Relaxed structures: P-3m1 PdTe2(0001) on P4/mmm MnIr(110)

2 cells of PdTe2(0001) on 2 of MnIr(110), with [11-20] along [1-10]; the film is strained by +2.5% and −4.9% in the plane and +2.0% along its normal. The learned potential PET-MAD placed the film on the substrate, for up to three pairs of terminations. DFT then relaxed up to 6 Å on each side of the interface, with the rest of the substrate held and the rest of the film rigid, and the same atoms of each slab alone.

The interface (12 Ir, 12 Mn, 6 Pd and 12 Te atoms), relaxed in r2SCAN+rVV10:
42
Lattice="0 3.8584 0 -7.1964 0 0 0 0 38.4" pbc="T T F"
Ir -5.397 0 6.518
Ir -1.799 0 6.518
Mn -3.598 1.929 6.518
Mn 0 1.929 6.518
Mn -3.598 0 8.447
Mn 0 0 8.447
Ir -5.397 1.929 8.447
Ir -1.799 1.929 8.447
Ir -5.397 0 10.377
Ir -1.799 0 10.377
Mn -3.598 1.929 10.377
Mn 0 1.929 10.377
Mn -7.191 0 12.309
Mn -3.604 0 12.306
Ir -5.396 1.929 12.294
Ir -1.796 1.929 12.298
Ir -1.796 0 14.224
Mn -7.172 1.929 14.228
Mn -3.619 1.929 14.224
Ir -5.395 0 14.274
Ir -1.8 1.929 16.09
Mn -3.536 0 16.161
Mn -0.063 0 16.186
Ir -5.399 1.929 16.202
Te -5.385 0 18.164
Te -1.769 1.93 18.611
Pd -0.474 0.001 19.936
Pd -4.058 1.93 19.986
Te -6.378 1.93 21.3
Te -2.839 0.001 21.429
Te -1.645 1.929 23.716
Te -5.243 3.858 23.716
Pd -0.382 0.001 25.12
Pd -3.981 1.93 25.12
Te -2.717 0.002 26.523
Te -6.315 1.931 26.523
Te -1.453 1.922 28.996
Te -5.052 3.851 28.996
Pd -3.783 1.923 30.377
Pd -0.185 3.852 30.377
Te -6.111 1.923 31.782
Te -2.513 3.852 31.782

The strained slab of P-3m1 PdTe2(0001) alone (6 Pd and 12 Te atoms), relaxed in r2SCAN+rVV10:
18
Lattice="0 3.8584 0 -7.1964 0 0 0 0 26.88" pbc="T T F"
Te -5.404 0 6.783
Te -1.806 1.929 6.783
Pd -0.544 0 8.172
Pd -4.142 1.93 8.172
Te -2.877 0.001 9.549
Te -6.475 1.93 9.549
Te -5.188 0 12.036
Te -1.59 1.929 12.036
Pd -0.327 0.002 13.439
Pd -3.925 1.931 13.439
Te -2.662 0.003 14.843
Te -6.26 1.932 14.843
Te -1.398 1.923 17.315
Te -4.996 3.852 17.315
Pd -3.728 1.923 18.696
Pd -0.13 3.853 18.696
Te -6.056 1.924 20.101
Te -2.457 3.853 20.101
